Relaxed structures from a DFT study of these cases:
- (cyclopentadienyl)tris(dimethylamido)hafnium adsorbed on a full inhibitor layer of iodoethane (bound by EtI → C2H5* + I*; 1.7 per nm²) on amorphous HfO2 with 6.7 OH per nm²
- the reaction O-H* + HfCp(NMe2)3 → O-Hf(C5H5)(NMe2)2* + HNMe2 (HfCp(NMe2)3 = (cyclopentadienyl)tris(dimethylamido)hafnium) at a full inhibitor layer of iodoethane (bound by EtI → C2H5* + I*; 1.7 per nm²) on amorphous HfO2 with 6.7 OH per nm²
- the reaction [I]* + HfCp(NMe2)3 → NMe2* + [I]Hf(C5H5)(NMe2)2 (HfCp(NMe2)3 = (cyclopentadienyl)tris(dimethylamido)hafnium) at a full inhibitor layer of iodoethane (bound by EtI → C2H5* + I*; 1.7 per nm²) on amorphous HfO2 with 6.7 OH per nm²
- (cyclopentadienyl)tris(dimethylamido)hafnium adsorbed on a full inhibitor layer of iodoethane (bound by EtI → C2H5* + I*; 1.7 per nm²), less one molecule per cell, on amorphous HfO2 with 6.7 OH per nm²
- the reaction O-H* + HfCp(NMe2)3 → O-Hf(C5H5)(NMe2)2* + HNMe2 (HfCp(NMe2)3 = (cyclopentadienyl)tris(dimethylamido)hafnium) at a full inhibitor layer of iodoethane (bound by EtI → C2H5* + I*; 1.7 per nm²), less one molecule per cell, on amorphous HfO2 with 6.7 OH per nm²
- the reaction [I]* + HfCp(NMe2)3 → NMe2* + [I]Hf(C5H5)(NMe2)2 (HfCp(NMe2)3 = (cyclopentadienyl)tris(dimethylamido)hafnium) at a full inhibitor layer of iodoethane (bound by EtI → C2H5* + I*; 1.7 per nm²), less one molecule per cell, on amorphous HfO2 with 6.7 OH per nm²

They can include metastable forms and reference structures, such as a clean host or a free molecule. Learned potentials proposed many of the starting structures, and made any amorphous part.

A slab (C13H42Hf29IN3O63), relaxed in r2SCAN+rVV10 with the first 49 atoms held:
151
Lattice="11.0452 0 0 -0.3012 10.8186 0 0 0 32.5" pbc="T T F"
H 3.936 6.808 6
O 4.147 7.473 6.655
H 0.503 1.544 7.021
H 2.618 3.776 7.005
O 1.034 0.885 7.479
O 1.971 3.436 7.627
H 6.892 8.544 7.691
O 1.544 9.102 7.869
O 9.528 8.735 8.066
Hf 3.057 7.979 8.209
H 4.377 10.627 8.22
O 2.018 6.307 8.3
O 4.565 9.685 8.312
O 6.901 8.257 8.61
Hf -0.088 9.996 8.559
O 10.165 4.413 8.75
Hf 2.333 1.742 8.914
O 4.261 1.958 8.916
Hf 1.026 4.792 8.981
H 6.879 6.044 8.958
O 9.872 0.572 9.287
O 6.962 5.309 9.578
O 7.571 2.533 9.751
Hf 8.725 8.243 9.782
O 1.72 0.124 9.932
Hf 5.617 9.168 10.042
O 1.548 3.061 10.13
Hf 8.717 4.309 10.109
O 3.958 7.954 10.117
Hf 5.618 2.347 10.356
O 9.403 6.454 10.389
O 10.53 9.066 10.431
O 5.564 0.263 10.567
Hf 8.797 1.012 10.78
O 7.66 9.826 10.836
O 0.983 5.385 10.872
O 5.046 4.194 10.951
O 6.887 7.56 10.973
O 9.74 2.813 11.216
Hf 6.206 5.764 11.69
O 1.466 8.172 11.661
Hf 0.733 10.249 11.7
Hf -0.152 6.857 11.828
Hf 0.517 3.438 11.92
O 7.726 4.499 11.956
O 4.279 2.079 12.061
O 6.846 1.814 12.203
Hf 3.387 7.977 12.179
O 5.192 9.052 12.168
O 9.975 0.181 12.256
O 1.008 1.498 12.363
O 4.178 6.137 12.357
Hf 5.152 0.307 12.643
O 10.283 5.047 12.606
O 2.785 10.187 12.566
Hf 4.037 3.943 12.807
O 9.407 8.111 12.811
Hf 7.377 8.695 12.753
O 2.061 4.088 13.152
O 6.778 6.881 13.455
O 6.699 10.466 13.498
Hf 7.442 3.166 13.595
O 5.792 4.363 13.612
O 0.443 9.914 13.737
O 0.406 6.86 13.924
Hf 10.761 1.064 13.991
O -0.053 3.152 14.185
O 8.832 1.759 14.289
O 3.007 8.105 14.253
O 4.458 0.107 14.54
O 3.833 2.759 14.636
Hf 10.267 5.144 14.594
O 8.296 4.724 14.843
Hf 10.15 8.616 14.75
Hf 2.259 10.096 14.765
O 7.891 8.734 14.889
O 6.482 1.927 15.012
H 5.629 5.107 15.007
O 1.526 1.218 15.099
Hf 1.89 3.319 15.07
Hf 7.834 0.2 15.161
O 3.244 5.19 15.292
Hf 7.493 6.664 15.353
Hf 1.921 6.83 15.385
O 9.568 10.521 15.376
O 9.519 6.842 15.62
O 0.798 4.995 15.835
O 5.777 5.568 15.894
O 0.97 8.621 15.869
Hf 4.737 1.553 15.957
O 6.41 0.132 16.706
H 10.065 2.675 16.702
O 3.125 10.776 16.687
O 2.876 3.112 16.987
H 8.364 2.497 17.129
Hf 4.144 4.953 17.064
H 5.843 10.134 17.143
O 2.999 6.796 17.198
H 9.492 1.129 17.344
O 5.353 3.177 17.261
H 6.299 3.365 17.25
O 7.126 7.373 17.257
H 2.829 0.022 17.446
C 9.386 2.217 17.445
H 1.018 1.08 17.544
H 8.42 8.966 17.456
H 2.44 3.013 17.846
H 6.243 6.607 17.988
H 2.781 7.211 18.037
C 7.86 8.26 18.085
H 10.496 9.636 18.116
H 10.229 4.6 18.212
O 5.544 5.922 18.41
H 9.573 6.994 18.431
C 1.046 0.58 18.505
H 8.525 4.409 18.673
H 7.156 8.859 18.677
N 9.674 2.643 18.787
C 0.05 10.203 18.81
C 9.551 4.079 18.907
C 8.8 7.51 19.005
H 7.268 1.486 19.24
H 5.269 6.123 19.309
H 8.251 6.77 19.591
C 1.743 0.991 19.672
H 9.275 8.205 19.696
H 6.266 10.739 19.684
H 2.343 1.884 19.785
I 2.86 4.784 19.828
H 9.795 4.404 19.919
C 7.181 0.761 20.049
Hf 10.284 1.241 20.134
C 0.31 9.881 20.163
N 8.484 0.315 20.496
C 1.467 0.053 20.693
H -0.056 9.017 20.696
H 6.609 1.23 20.867
H 7.501 9.243 21.178
C 8.043 10.134 21.535
H 1.837 0.093 21.707
N 10.581 2.368 21.797
H 8.481 2.584 21.904
H 9.017 9.804 21.905
H 1.626 2.472 22.029
C 9.382 2.885 22.443
H 7.481 10.526 22.397
C 0.713 2.798 22.523
H 9.4 3.984 22.483
H 0.755 3.893 22.589
H 9.295 2.522 23.477
H 0.712 2.409 23.552

A slab (C13H42Hf29IN3O63), relaxed in r2SCAN+rVV10 with the first 49 atoms held:
151
Lattice="11.0452 0 0 -0.3012 10.8186 0 0 0 32.5" pbc="T T F"
H 3.936 6.808 6
O 4.147 7.473 6.655
H 0.503 1.544 7.021
H 2.618 3.776 7.005
O 1.034 0.885 7.479
O 1.971 3.436 7.627
H 6.892 8.544 7.691
O 1.544 9.102 7.869
O 9.528 8.735 8.066
Hf 3.057 7.979 8.209
H 4.377 10.627 8.22
O 2.018 6.307 8.3
O 4.565 9.685 8.312
O 6.901 8.257 8.61
Hf -0.088 9.996 8.559
O 10.165 4.413 8.75
Hf 2.333 1.742 8.914
O 4.261 1.958 8.916
Hf 1.026 4.792 8.981
H 6.879 6.044 8.958
O 9.872 0.572 9.287
O 6.962 5.309 9.578
O 7.571 2.533 9.751
Hf 8.725 8.243 9.782
O 1.72 0.124 9.932
Hf 5.617 9.168 10.042
O 1.548 3.061 10.13
Hf 8.717 4.309 10.109
O 3.958 7.954 10.117
Hf 5.618 2.347 10.356
O 9.403 6.454 10.389
O 10.53 9.066 10.431
O 5.564 0.263 10.567
Hf 8.797 1.012 10.78
O 7.66 9.826 10.836
O 0.983 5.385 10.872
O 5.046 4.194 10.951
O 6.887 7.56 10.973
O 9.74 2.813 11.216
Hf 6.206 5.764 11.69
O 1.466 8.172 11.661
Hf 0.733 10.249 11.7
Hf -0.152 6.857 11.828
Hf 0.517 3.438 11.92
O 7.726 4.499 11.956
O 4.279 2.079 12.061
O 6.846 1.814 12.203
Hf 3.387 7.977 12.179
O 5.192 9.052 12.168
O 9.975 0.182 12.252
O 1.007 1.497 12.363
O 4.177 6.138 12.354
Hf 5.162 0.309 12.647
O 10.282 5.046 12.603
O 2.781 10.184 12.567
Hf 4.034 3.945 12.8
O 9.405 8.109 12.817
Hf 7.376 8.695 12.762
O 2.058 4.097 13.149
O 6.775 6.882 13.453
O 6.702 10.465 13.525
Hf 7.433 3.17 13.6
O 5.783 4.367 13.618
O 0.436 9.905 13.733
O 0.413 6.853 13.921
Hf 10.75 1.062 13.988
O -0.051 3.148 14.181
O 8.826 1.768 14.286
O 3.012 8.099 14.257
O 4.448 0.101 14.54
O 3.824 2.749 14.606
Hf 10.268 5.131 14.587
O 8.291 4.734 14.817
Hf 10.147 8.612 14.755
Hf 2.249 10.091 14.75
O 7.891 8.715 14.903
O 6.476 1.928 15.023
H 5.612 5.159 15.006
O 1.518 1.209 15.093
Hf 1.891 3.309 15.059
Hf 7.83 0.226 15.191
O 3.255 5.18 15.3
Hf 7.51 6.657 15.353
Hf 1.92 6.824 15.384
O 9.562 10.518 15.36
O 9.538 6.826 15.62
O 0.814 4.992 15.822
Hf 4.71 1.561 15.946
O 5.768 5.614 15.895
O 0.975 8.618 15.87
O 6.336 0.071 16.686
O 3.076 10.793 16.689
O 2.901 3.059 16.962
H 5.698 10.035 16.976
H 0.02 1.926 17.071
H 6.323 3.355 17.133
Hf 4.154 4.945 17.064
O 5.372 3.199 17.196
O 2.951 6.748 17.232
O 7.26 7.312 17.309
H 2.719 0.115 17.379
H 8.434 8.997 17.383
C 10.119 2.268 17.469
H 10.353 4.468 17.53
C 9.733 3.601 17.706
H 2.5 2.937 17.837
H 9.086 0.339 17.909
C 9.058 1.42 17.878
H 6.285 6.605 18.042
C 8.153 8.149 18.025
H 2.732 7.16 18.071
H 9.078 7.601 18.242
C 8.427 3.588 18.265
H 0.545 0.155 18.389
C 8.011 2.239 18.373
O 5.536 5.96 18.41
H 7.859 4.456 18.573
H 7.073 1.889 18.776
H 6.63 9.245 19.108
H 2.116 0.542 19.152
C 1.058 0.281 19.345
H 10.104 5.661 19.253
H 5.287 6.113 19.326
C 7.537 8.668 19.307
I 2.975 4.569 19.84
H 8.244 9.322 19.824
H 0.776 10.117 19.843
Hf 9.844 2.5 20.023
H 7.289 7.848 19.986
N 0.433 1.283 20.17
C 10.219 5.669 20.336
H 0.152 6.121 20.557
H 9.449 6.34 20.754
N 10.11 4.34 20.898
H 2.21 1.714 21.244
H 7.357 3.273 21.341
C 1.166 1.423 21.42
N 8.684 1.638 21.455
H 6.562 1.703 21.557
C 7.448 2.298 21.831
H 9.442 10.686 21.809
H 7.678 10.512 21.914
H 1.165 0.481 21.99
C 8.826 0.366 22.125
H 0.723 2.194 22.056
C 10.261 4.426 22.343
H 0.227 4.758 22.623
H 10.071 3.462 22.818
H 9.551 5.151 22.77
H 7.4 2.472 22.916
H 8.864 0.491 23.218

A slab (C2H19Hf28IO63), relaxed in r2SCAN+rVV10 with the first 49 atoms held:
113
Lattice="11.0452 0 0 -0.3012 10.8186 0 0 0 27.5" pbc="T T F"
H 3.936 6.808 6
O 4.147 7.473 6.655
H 0.503 1.544 7.021
H 2.618 3.776 7.005
O 1.034 0.885 7.479
O 1.971 3.436 7.627
H 6.892 8.544 7.691
O 1.544 9.102 7.869
O 9.528 8.735 8.066
Hf 3.057 7.979 8.209
H 4.377 10.627 8.22
O 2.018 6.307 8.3
O 4.565 9.685 8.312
O 6.901 8.257 8.61
Hf -0.088 9.996 8.559
O 10.165 4.413 8.75
Hf 2.333 1.742 8.914
O 4.261 1.958 8.916
Hf 1.026 4.792 8.981
H 6.879 6.044 8.958
O 9.872 0.572 9.287
O 6.962 5.309 9.578
O 7.571 2.533 9.751
Hf 8.725 8.243 9.782
O 1.72 0.124 9.932
Hf 5.617 9.168 10.042
O 1.548 3.061 10.13
Hf 8.717 4.309 10.109
O 3.958 7.954 10.117
Hf 5.618 2.347 10.356
O 9.403 6.454 10.389
O 10.53 9.066 10.431
O 5.564 0.263 10.567
Hf 8.797 1.012 10.78
O 7.66 9.826 10.836
O 0.983 5.385 10.872
O 5.046 4.194 10.951
O 6.887 7.56 10.973
O 9.74 2.813 11.215
Hf 6.206 5.764 11.69
O 1.466 8.172 11.661
Hf 0.733 10.249 11.7
Hf -0.152 6.857 11.828
Hf 0.517 3.438 11.92
O 7.726 4.499 11.956
O 4.279 2.079 12.061
O 6.846 1.814 12.203
Hf 3.387 7.977 12.179
O 5.192 9.052 12.168
O 9.969 0.185 12.259
O 1.004 1.496 12.36
O 4.177 6.138 12.355
O 10.283 5.046 12.604
O 2.784 10.188 12.574
Hf 5.153 0.31 12.65
Hf 4.035 3.945 12.803
O 9.411 8.113 12.818
Hf 7.381 8.691 12.753
O 2.058 4.09 13.151
O 6.783 6.879 13.451
O 6.703 10.463 13.492
Hf 7.435 3.17 13.597
O 5.788 4.37 13.612
O 0.439 9.91 13.735
O 0.416 6.852 13.923
Hf 10.757 1.065 13.994
O -0.052 3.149 14.188
O 8.831 1.773 14.311
O 3.007 8.095 14.255
O 4.464 0.091 14.557
O 3.83 2.747 14.601
Hf 10.272 5.141 14.591
O 8.297 4.725 14.847
Hf 10.152 8.623 14.761
Hf 2.256 10.092 14.759
O 7.886 8.73 14.896
O 6.468 1.918 14.993
H 5.606 5.17 14.999
O 1.527 1.211 15.088
Hf 1.893 3.31 15.066
Hf 7.826 0.205 15.157
O 3.245 5.172 15.301
Hf 7.507 6.667 15.356
Hf 1.921 6.82 15.389
O 9.56 10.529 15.373
O 9.534 6.84 15.611
O 0.801 4.983 15.834
O 5.763 5.625 15.886
O 0.978 8.622 15.868
Hf 4.718 1.572 15.952
O 6.427 0.152 16.727
O 3.083 10.806 16.699
O 2.949 3.038 16.949
H 6.355 3.384 17.129
Hf 4.16 4.944 17.068
O 5.411 3.205 17.196
O 2.966 6.755 17.221
H 5.883 10.148 17.166
O 7.24 7.325 17.3
H 2.724 0.125 17.386
H 8.418 9.008 17.46
H 2.564 2.93 17.834
H 6.282 6.603 18.032
H 2.761 7.164 18.065
C 8.126 8.135 18.06
H 9.044 7.574 18.271
O 5.527 5.964 18.402
H 6.555 9.141 19.161
H 5.327 6.067 19.336
C 7.482 8.595 19.351
I 2.946 4.563 19.806
H 8.157 9.258 19.894
H 7.256 7.749 20.003

A slab (C2H19Hf28IO63), relaxed in r2SCAN+rVV10 with the first 49 atoms held:
113
Lattice="11.0452 0 0 -0.3012 10.8186 0 0 0 27.5" pbc="T T F"
H 3.936 6.808 6
O 4.147 7.473 6.655
H 0.503 1.544 7.021
H 2.618 3.776 7.005
O 1.034 0.885 7.479
O 1.971 3.436 7.627
H 6.892 8.544 7.691
O 1.544 9.102 7.869
O 9.528 8.735 8.066
Hf 3.057 7.979 8.209
H 4.377 10.627 8.22
O 2.018 6.307 8.3
O 4.565 9.685 8.312
O 6.901 8.257 8.61
Hf -0.088 9.996 8.559
O 10.165 4.413 8.75
Hf 2.333 1.742 8.914
O 4.261 1.958 8.916
Hf 1.026 4.792 8.981
H 6.879 6.044 8.958
O 9.872 0.572 9.287
O 6.962 5.309 9.578
O 7.571 2.533 9.751
Hf 8.725 8.243 9.782
O 1.72 0.124 9.932
Hf 5.617 9.168 10.042
O 1.548 3.061 10.13
Hf 8.717 4.309 10.109
O 3.958 7.954 10.117
Hf 5.618 2.347 10.356
O 9.403 6.454 10.389
O 10.53 9.066 10.431
O 5.564 0.263 10.567
Hf 8.797 1.012 10.78
O 7.66 9.826 10.836
O 0.983 5.385 10.872
O 5.046 4.194 10.951
O 6.887 7.56 10.973
O 9.74 2.813 11.215
Hf 6.206 5.764 11.69
O 1.466 8.172 11.661
Hf 0.733 10.249 11.7
Hf -0.152 6.857 11.828
Hf 0.517 3.438 11.92
O 7.726 4.499 11.956
O 4.279 2.079 12.061
O 6.846 1.814 12.203
Hf 3.387 7.977 12.179
O 5.192 9.052 12.168
O 9.968 0.183 12.261
O 1.003 1.496 12.36
O 4.175 6.137 12.354
O 10.282 5.045 12.603
O 2.784 10.19 12.573
Hf 5.148 0.308 12.65
Hf 4.035 3.945 12.803
O 9.409 8.114 12.817
Hf 7.378 8.693 12.752
O 2.057 4.09 13.152
O 6.783 6.88 13.451
O 6.7 10.465 13.494
Hf 7.435 3.165 13.597
O 5.788 4.37 13.612
O 0.439 9.911 13.735
O 0.417 6.853 13.92
Hf 10.755 1.065 13.994
O -0.053 3.148 14.189
O 8.829 1.768 14.31
O 3.01 8.099 14.256
O 4.463 0.09 14.56
O 3.831 2.749 14.603
Hf 10.273 5.14 14.589
O 8.297 4.725 14.846
Hf 10.15 8.624 14.756
Hf 2.252 10.096 14.763
O 7.886 8.732 14.897
O 6.469 1.92 14.995
H 5.604 5.166 14.997
O 1.527 1.211 15.086
Hf 1.892 3.312 15.067
Hf 7.825 0.198 15.16
O 3.244 5.174 15.3
Hf 7.507 6.661 15.354
Hf 1.922 6.823 15.386
O 9.56 10.528 15.378
O 9.535 6.84 15.604
O 0.8 4.984 15.833
O 5.761 5.621 15.883
O 0.977 8.623 15.868
Hf 4.719 1.575 15.952
O 6.421 0.152 16.728
O 3.079 10.814 16.704
O 2.947 3.041 16.95
H 6.353 3.388 17.143
Hf 4.158 4.947 17.067
O 5.409 3.206 17.204
O 2.964 6.758 17.219
H 5.86 10.157 17.173
O 7.248 7.298 17.304
H 2.722 0.141 17.39
H 8.68 8.775 17.47
H 2.558 2.934 17.835
H 6.291 6.6 18.018
H 2.758 7.163 18.065
C 8.118 8.082 18.111
H 9.705 6.632 18.238
O 5.517 5.975 18.399
H 7.507 8.699 18.784
C 9.072 7.217 18.908
H 5.33 6.064 19.338
H 9.716 7.836 19.537
H 8.524 6.53 19.556
I 2.929 4.571 19.803

A slab (C13H42Hf29IN3O63), relaxed in r2SCAN+rVV10 with the first 49 atoms held:
151
Lattice="11.0452 0 0 -0.3012 10.8186 0 0 0 32.5" pbc="T T F"
H 3.936 6.808 6
O 4.147 7.473 6.655
H 0.503 1.544 7.021
H 2.618 3.776 7.005
O 1.034 0.885 7.479
O 1.971 3.436 7.627
H 6.892 8.544 7.691
O 1.544 9.102 7.869
O 9.528 8.735 8.066
Hf 3.057 7.979 8.209
H 4.377 10.627 8.22
O 2.018 6.307 8.3
O 4.565 9.685 8.312
O 6.901 8.257 8.61
Hf -0.088 9.996 8.559
O 10.165 4.413 8.75
Hf 2.333 1.742 8.914
O 4.261 1.958 8.916
Hf 1.026 4.792 8.981
H 6.879 6.044 8.958
O 9.872 0.572 9.287
O 6.962 5.309 9.578
O 7.571 2.533 9.751
Hf 8.725 8.243 9.782
O 1.72 0.124 9.932
Hf 5.617 9.168 10.042
O 1.548 3.061 10.13
Hf 8.717 4.309 10.109
O 3.958 7.954 10.117
Hf 5.618 2.347 10.356
O 9.403 6.454 10.389
O 10.53 9.066 10.431
O 5.564 0.263 10.567
Hf 8.797 1.012 10.78
O 7.66 9.826 10.836
O 0.983 5.385 10.872
O 5.046 4.194 10.951
O 6.887 7.56 10.973
O 9.74 2.813 11.216
Hf 6.206 5.764 11.69
O 1.466 8.172 11.661
Hf 0.733 10.249 11.7
Hf -0.152 6.857 11.828
Hf 0.517 3.438 11.92
O 7.726 4.499 11.956
O 4.279 2.079 12.061
O 6.846 1.814 12.203
Hf 3.387 7.977 12.179
O 5.192 9.052 12.168
O 9.979 0.155 12.238
O 0.996 1.479 12.34
O 4.172 6.119 12.33
O 10.289 5.037 12.577
O 2.813 10.184 12.554
Hf 5.145 0.305 12.652
Hf 4.027 3.991 12.795
O 9.406 8.098 12.809
Hf 7.381 8.692 12.75
O 2.081 3.907 13.175
O 6.767 6.871 13.451
O 6.686 10.455 13.505
Hf 7.458 3.126 13.605
O 5.786 4.288 13.606
O 0.455 9.911 13.723
O 0.417 6.855 13.899
Hf 10.774 1.054 13.965
O 8.835 1.708 14.196
O 10.953 3.137 14.199
O 3.03 8.131 14.258
O 4.438 0.279 14.54
Hf 10.267 5.136 14.554
Hf 2.293 10.104 14.709
O 8.308 4.693 14.807
Hf 10.182 8.61 14.756
H 5.794 4.976 14.87
O 7.903 8.727 14.883
O 3.289 5.289 15.002
Hf 7.88 0.165 15.148
O 1.532 1.229 15.075
O 6.581 1.918 15.19
O 3.909 2.9 15.185
Hf 1.859 3.275 15.154
Hf 7.512 6.651 15.34
Hf 1.916 6.803 15.384
O 9.597 10.52 15.367
O 9.526 6.824 15.598
O 0.791 5.011 15.766
O 5.887 5.426 15.794
O 0.97 8.613 15.847
Hf 4.875 1.426 16.243
H 9.284 2.336 16.403
O 3.073 10.663 16.6
Hf 4.181 4.723 16.728
O 6.187 10.778 16.706
H 7.328 3.12 17.064
O 2.468 3.493 17.172
O 7.083 7.321 17.243
H 6.012 9.957 17.176
O 2.751 6.374 17.275
C 9.037 2.129 17.448
H 9.207 4.662 17.365
H 8.32 8.967 17.379
H 2.481 10.615 17.356
O 5.253 3.09 17.531
H 8.75 1.084 17.596
H 1.838 3.86 17.84
H 5.932 6.652 17.838
N 7.943 3.025 17.876
H 9.933 2.306 18.041
H 2.138 6.176 18.027
C 7.829 8.238 18.039
C 8.486 4.371 18.136
H 7.674 5.093 18.146
O 5.09 6.135 18.175
H 4.379 6.78 18.307
H 9.588 7.005 18.316
H 3.853 9.662 18.482
H 2.499 0.796 18.716
H 7.13 8.803 18.668
C 8.87 7.57 18.911
N 4.64 0.854 18.957
H 9.016 4.395 19.088
H 5.497 9.918 19.098
H 3.139 2.341 19.22
C 4.46 10.237 19.192
C 3.281 1.268 19.33
Hf 6.144 2.346 19.36
H 9.425 8.328 19.468
H 8.413 6.896 19.638
I 0.913 4.971 19.77
H 9.24 2.269 19.877
H 6.415 5.499 19.891
H 9.66 0.558 20.017
N 7.566 0.966 20.044
H 3.931 4.498 20.128
H 4.123 9.957 20.198
C 8.944 1.331 20.338
H 3.055 0.989 20.366
C 6.141 4.631 20.462
C 4.836 4.101 20.568
H 7.254 9.761 20.724
C 6.88 10.758 21.004
H 5.801 10.684 21.124
C 7.01 3.845 21.25
H 9.087 1.466 21.421
C 4.907 2.973 21.426
H 8.076 3.987 21.358
H 4.072 2.363 21.735
C 6.246 2.829 21.854
H 7.595 0.155 21.999
H 6.621 2.06 22.51

A slab (C11H35Hf29IN2O63), relaxed in r2SCAN+rVV10 with the first 49 atoms held:
141
Lattice="11.0452 0 0 -0.3012 10.8186 0 0 0 32.5" pbc="T T F"
H 3.936 6.808 6
O 4.147 7.473 6.655
H 0.503 1.544 7.021
H 2.618 3.776 7.005
O 1.034 0.885 7.479
O 1.971 3.436 7.627
H 6.892 8.544 7.691
O 1.544 9.102 7.869
O 9.528 8.735 8.066
Hf 3.057 7.979 8.209
H 4.377 10.627 8.22
O 2.018 6.307 8.3
O 4.565 9.685 8.312
O 6.901 8.257 8.61
Hf -0.088 9.996 8.559
O 10.165 4.413 8.75
Hf 2.333 1.742 8.914
O 4.261 1.958 8.916
Hf 1.026 4.792 8.981
H 6.879 6.044 8.958
O 9.872 0.572 9.287
O 6.962 5.309 9.578
O 7.571 2.533 9.751
Hf 8.725 8.243 9.782
O 1.72 0.124 9.932
Hf 5.617 9.168 10.042
O 1.548 3.061 10.13
Hf 8.717 4.309 10.109
O 3.958 7.954 10.117
Hf 5.618 2.347 10.356
O 9.403 6.454 10.389
O 10.53 9.066 10.431
O 5.564 0.263 10.567
Hf 8.797 1.012 10.78
O 7.66 9.826 10.836
O 0.983 5.385 10.872
O 5.046 4.194 10.951
O 6.887 7.56 10.973
O 9.74 2.813 11.216
Hf 6.206 5.764 11.69
O 1.466 8.172 11.661
Hf 0.733 10.249 11.7
Hf -0.152 6.857 11.828
Hf 0.517 3.438 11.92
O 7.726 4.499 11.956
O 4.279 2.079 12.061
O 6.846 1.814 12.203
Hf 3.387 7.977 12.179
O 5.192 9.052 12.168
O 9.962 0.162 12.253
O 0.988 1.477 12.341
O 4.172 6.12 12.328
Hf 5.151 0.305 12.644
O 10.29 5.039 12.583
O 2.804 10.182 12.554
Hf 4.028 3.988 12.797
O 9.405 8.102 12.809
Hf 7.381 8.689 12.751
O 2.08 3.909 13.164
O 6.768 6.873 13.449
O 6.692 10.453 13.503
Hf 7.468 3.129 13.599
O 5.796 4.301 13.591
O 0.451 9.911 13.726
O 0.414 6.859 13.9
Hf 10.769 1.057 13.975
O 8.842 1.729 14.247
O -0.085 3.139 14.194
O 3.024 8.136 14.262
O 4.419 0.252 14.529
Hf 10.266 5.134 14.564
Hf 2.273 10.103 14.735
O 8.304 4.706 14.806
H 5.771 4.998 14.832
Hf 10.171 8.611 14.756
O 7.902 8.723 14.897
O 3.268 5.306 14.973
O 1.536 1.225 15.076
O 6.541 1.899 15.102
O 3.913 2.917 15.111
Hf 1.853 3.277 15.142
Hf 7.884 0.16 15.151
Hf 7.515 6.638 15.343
Hf 1.903 6.816 15.381
O 9.598 10.516 15.374
O 9.532 6.826 15.595
O 0.796 5.01 15.769
O 5.853 5.451 15.759
O 0.97 8.626 15.852
Hf 4.883 1.438 16.139
O 3.105 10.704 16.643
O 6.156 10.75 16.65
Hf 4.157 4.773 16.692
H 7.894 2.897 16.999
O 2.506 3.461 17.148
H 5.932 9.917 17.075
H 8.982 1.491 17.196
O 2.782 6.383 17.258
O 7.09 7.202 17.275
H 2.538 10.716 17.419
O 5.224 3.113 17.5
C 8.533 2.368 17.708
H 8.296 8.828 17.683
H 1.889 3.804 17.845
H 6.009 6.516 17.86
H 9.384 3.018 17.967
H 2.189 6.178 18.03
H 9.687 6.777 18.068
O 5.152 6.004 18.226
C 7.876 7.952 18.201
H 4.51 6.674 18.491
C 8.981 7.127 18.821
N 7.803 1.952 18.888
H 4.732 9.473 18.851
H 7.203 8.332 18.98
N 4.847 0.731 19.196
H 6.252 10.331 19.221
H 2.64 10.62 19.196
H 9.094 0.354 19.35
H 2.909 1.579 19.329
Hf 5.898 2.521 19.281
H 8.579 6.251 19.334
C 5.19 10.276 19.457
C 3.455 0.678 19.621
H 9.537 7.715 19.553
I 0.985 4.928 19.738
C 8.685 1.265 19.813
H 9.536 1.896 20.106
H 6.649 5.416 20.234
H 3.999 4.848 20.336
H 5.087 9.972 20.51
H 3.364 0.561 20.71
H 8.153 0.961 20.717
C 4.81 4.26 20.741
C 6.198 4.553 20.698
C 4.648 3.043 21.434
C 6.886 3.523 21.382
H 7.956 3.462 21.514
H 3.701 2.57 21.642
C 5.93 2.581 21.823
H 6.136 1.671 22.369
